Relaxed crystal structures

BaW4O12 (P6/mmm), relaxed in r2SCAN:
{"group": "P6/mmm", "cell": {"a": 7.405, "c": 15.231}, "sites": [["Ba", "1a", 0, 0, 0], ["Ba", "2e", 0, 0, 0.3317], ["W", "3f", 0.5, 0, 0], ["W", "6i", 0.5, 0, 0.2497], ["W", "3g", 0.5, 0, 0.5], ["O", "6l", 0.2089, 0.4178, 0], ["O", "12o", 0.2083, 0.4166, 0.2516], ["O", "6m", 0.2103, 0.4206, 0.5], ["O", "6i", 0.5, 0, 0.1252], ["O", "6i", 0.5, 0, 0.375]]}

Sn3WO6 (R3), relaxed in r2SCAN:
{"group": "R3", "cell": {"a": 9.444, "c": 12.558}, "sites": [["Sn", "9b", 0.011, 0.2458, 0], ["Sn", "9b", 0.0313, 0.7377, 0.4895], ["W", "3a", 0, 0, 0.2335], ["W", "3a", 0, 0, 0.7692], ["O", "9b", 0.0571, 0.8685, 0.1244], ["O", "9b", 0.0592, 0.8767, 0.8801], ["O", "9b", 0.1903, 0.0924, 0.3091], ["O", "9b", 0.1944, 0.1298, 0.7014]]}

SnWO4 (Pna21), relaxed in r2SCAN:
{"group": "Pna2_1", "cell": {"a": 5.628, "b": 5.015, "c": 11.726}, "sites": [["Sn", "4a", 0.0133, 0.9637, 0], ["W", "4a", 0.4126, 0.0019, 0.2477], ["O", "4a", 0.8489, 0.6491, 0.1006], ["O", "4a", 0.653, 0.8514, 0.8907], ["O", "4a", 0.8846, 0.7551, 0.6993], ["O", "4a", 0.6246, 0.7568, 0.292]]}
